Relaxed crystal structures

Na5NbO5 (C2/c), relaxed in r2SCAN:
{"group": "C2/c", "cell": {"a": 6.266, "b": 10.187, "c": 10.15, "beta": 109.53}, "sites": [["Nb", "4e", 0, 0.158, 0.25], ["Na", "4e", 0, 0.5809, 0.25], ["Na", "8f", 0.1289, 0.3646, 0.0497], ["Na", "8f", 0.3374, 0.4084, 0.4215], ["O", "4e", 0, 0.3437, 0.25], ["O", "8f", 0.1517, 0.1428, 0.1044], ["O", "8f", 0.2637, 0.0792, 0.3818]]}
